Relaxed point defects in Bi8As8O23 (P1)

Each is one defect in a periodic cell, named by the atoms that it adds and removes. Nearby atoms may have rearranged, and its site needn't be the most stable one. Unless it was free, the lattice is the bulk crystal's, which may come from another functional.

One Bi vacancy (As24Bi23O69, net moment 1 μB), relaxed in r2SCAN+rVV10:
116
Lattice="-8.5769 0.0552 -6.5658 -9.9088 12.3552 -13.1572 -12.3465 0.0844 -26.3294" pbc="T T T"
O -26.221 11.63 -41.775
As -27.011 11.553 -40.192
Bi -26.64 8.207 -39.965
O -26.115 10.205 -39.43
O -25.404 7.481 -38.352
O -21.836 11.575 -38.345
O -24.109 10.724 -37.581
As -22.705 11.489 -36.8
Bi -22.393 8.06 -36.733
O -21.926 10.068 -36.067
O -21.2 7.158 -35.063
O -24.92 11.636 -35.114
O -22.882 4.355 -34.906
O -23.397 8.184 -34.266
O -19.781 10.532 -34.291
As -22.072 7.257 -33.517
Bi -21.793 10.625 -33.394
O -20.858 3.923 -33.066
O -21.249 8.624 -32.725
Bi -20.093 1.969 -32.323
As -19.848 5.201 -32.296
O -20.572 11.504 -31.774
O -18.813 4.068 -31.479
O -19.106 8.199 -31.009
O -22.853 10.653 -31.01
O -20.716 5.573 -30.78
As -17.736 7.3 -30.289
Bi -21.123 8.058 -30.164
As -21.457 11.464 -30.235
Bi -17.541 10.632 -30.132
O -20.089 2.378 -29.717
O -16.558 4.051 -29.731
Bi -15.905 2.075 -29.353
O -16.993 8.658 -29.397
O -20.672 10.094 -29.446
Bi -19.424 4.422 -29.264
As -15.605 5.341 -29.031
As -19.191 1.07 -28.936
O -19.909 7.254 -28.481
O -17.857 2.026 -28.23
O -18.534 10.607 -27.711
O -16.39 5.491 -27.446
As -17.173 11.481 -26.97
Bi -16.832 8.064 -26.852
Bi -20.545 10.649 -26.821
O -16.343 10.115 -26.219
O -20.036 8.646 -26.106
As -15.027 1.428 -25.838
Bi -15.199 4.348 -25.841
As -18.586 5.266 -25.71
O -15.598 7.371 -25.158
O -19.334 11.514 -25.175
O -17.263 4.287 -25.025
O -13.539 1.838 -24.896
O -15.884 1.191 -24.267
O -17.864 8.195 -24.318
As -16.509 7.256 -23.66
Bi -16.293 10.546 -23.574
O -15.06 3.93 -23.316
O -15.736 8.605 -22.752
Bi -14.571 1.895 -22.689
As -14.226 5.264 -22.472
O -15.106 11.471 -21.945
O -12.916 4.348 -21.744
O -13.604 8.072 -21.088
O -17.341 10.578 -21.123
O -15.106 5.324 -20.897
O -11.474 0.927 -20.814
As -12.202 7.231 -20.384
As -15.965 11.41 -20.379
Bi -15.641 8.026 -20.337
O -10.895 3.863 -19.889
O -15.16 10.008 -19.623
As -13.803 1.481 -19.224
Bi -10.304 1.897 -19.212
Bi -13.91 4.732 -19.196
O -14.404 6.929 -18.589
O -12.316 1.865 -18.356
O -13.091 10.735 -17.941
O -10.848 5.352 -17.581
As -11.689 11.439 -17.086
As -15.231 7.175 -17.001
Bi -15.061 10.545 -17.024
Bi -11.291 7.949 -16.838
O -10.296 2.46 -16.483
O -14.363 8.601 -16.391
O -10.998 10.025 -16.277
O -13.69 3.874 -16.109
Bi -13.347 1.726 -15.994
Bi -9.692 4.47 -15.91
As -9.37 1.091 -15.805
O -9.971 7.252 -15.219
O -7.98 1.95 -15.09
O -11.538 4.897 -14.91
As -13.167 4.514 -14.541
O -12.307 7.936 -14.54
O -10.193 0.921 -14.239
As -10.909 7.184 -13.686
Bi -10.77 10.632 -13.617
O -9.422 3.819 -13.364
O -10.222 8.657 -12.903
Bi -9.019 1.84 -12.599
As -8.688 5.183 -12.535
O -11.056 1.988 -11.818
O -7.297 4.279 -11.8
O -6.115 1.124 -11.18
O -7.984 7.996 -11.212
O -9.552 5.243 -10.994
O -8.949 2.352 -10.017
Bi -8.488 4.349 -9.304
As -8.166 0.965 -9.203
O -6.76 1.797 -8.489
O -9.021 0.959 -7.662
O -4.409 2.748 -7.187
As -3.884 1.336 -6.149
O -4.856 1.373 -4.665
